Relaxed crystal structures

CeNi2GeP (I4mm), relaxed in r2SCAN:
{"group": "I4mm", "cell": {"a": 4.022, "c": 9.566}, "sites": [["Ce", "2a", 0, 0, 0], ["Ni", "4b", 0, 0.5, 0.2403], ["Ge", "2a", 0, 0, 0.3707], ["P", "2a", 0, 0, 0.6303]]}

NiSiP2 (Immm), relaxed in r2SCAN:
{"group": "Immm", "cell": {"a": 7.806, "b": 7.661, "c": 8.025}, "sites": [["Ni", "8k", 0.25, 0.25, 0.25], ["Si", "8n", 0.3488, 0.1518, 0], ["P", "8l", 0, 0.3476, 0.1438], ["P", "8m", 0.1439, 0, 0.3549]]}

NiSiP2 (P-1), relaxed in r2SCAN:
{"group": "P-1", "cell": {"a": 6.776, "b": 6.789, "c": 6.753, "alpha": 108.96, "beta": 109.96, "gamma": 109.55}, "sites": [["Ni", "1h", 0.5, 0.5, 0.5], ["Ni", "1d", 0.5, 0, 0], ["Ni", "1c", 0, 0.5, 0], ["Ni", "1b", 0, 0, 0.5], ["Si", "2i", 0.497, 0.1491, 0.3537], ["P", "2i", 0.1995, 0.8536, 0.3496], ["Si", "2i", 0.1474, 0.3543, 0.4974], ["P", "2i", 0.8478, 0.346, 0.2014], ["P", "2i", 0.3551, 0.4948, 0.1526], ["P", "2i", 0.3479, 0.2026, 0.8537]]}

NiAs2 (C2/c), relaxed in r2SCAN:
{"group": "C2/c", "cell": {"a": 6.793, "b": 5.921, "c": 5.944, "beta": 117.47}, "sites": [["Ni", "4c", 0.25, 0.25, 0], ["As", "8f", 0.204, 0.1073, 0.3323]]}

YScNi2P2 (Pmn21), relaxed in r2SCAN:
{"group": "Pmn2_1", "cell": {"a": 3.832, "b": 6.521, "c": 7.219}, "sites": [["Sc", "2a", 0, 0.7664, 0.686], ["Y", "2a", 0, 0.2602, 0.8069], ["Ni", "2a", 0, 0.8769, 0.0439], ["Ni", "2a", 0, 0.3981, 0.4303], ["P", "2a", 0, 0.5117, 0.1136], ["P", "2a", 0, 0.0333, 0.393]]}

Sc2Ni2AsP (Pmn21), relaxed in r2SCAN:
{"group": "Pmn2_1", "cell": {"a": 3.792, "b": 6.44, "c": 7.125}, "sites": [["Sc", "2a", 0, 0.7768, 0.686], ["Sc", "2a", 0, 0.2636, 0.8098], ["Ni", "2a", 0, 0.9017, 0.059], ["Ni", "2a", 0, 0.3722, 0.437], ["As", "2a", 0, 0.5132, 0.1155], ["P", "2a", 0, 0.0144, 0.3804]]}

MgHfNi2P2 (Pmn21), relaxed in r2SCAN:
{"group": "Pmn2_1", "cell": {"a": 3.713, "b": 6.282, "c": 6.971}, "sites": [["Mg", "2a", 0, 0.773, 0.686], ["Hf", "2a", 0, 0.2748, 0.819], ["Ni", "2a", 0, 0.8954, 0.058], ["Ni", "2a", 0, 0.3847, 0.4325], ["P", "2a", 0, 0.517, 0.1187], ["P", "2a", 0, 0.0125, 0.3847]]}

LuScNi2P2 (Pmn21), relaxed in r2SCAN:
{"group": "Pmn2_1", "cell": {"a": 3.784, "b": 6.43, "c": 7.122}, "sites": [["Sc", "2a", 0, 0.7692, 0.686], ["Lu", "2a", 0, 0.2663, 0.8107], ["Ni", "2a", 0, 0.8893, 0.0556], ["Ni", "2a", 0, 0.3928, 0.4349], ["P", "2a", 0, 0.5141, 0.1154], ["P", "2a", 0, 0.0239, 0.3855]]}

MgHfNi2P2 (P21/m), relaxed in r2SCAN:
{"group": "P2_1/m", "cell": {"a": 6.299, "b": 3.714, "c": 6.973, "beta": 89.97}, "sites": [["Mg", "2e", 0.0218, 0.25, 0.6811], ["Hf", "2e", 0.5224, 0.25, 0.8125], ["Ni", "2e", 0.1402, 0.25, 0.0612], ["Ni", "2e", 0.6448, 0.25, 0.4347], ["P", "2e", 0.7668, 0.25, 0.1171], ["P", "2e", 0.2666, 0.25, 0.3822]]}
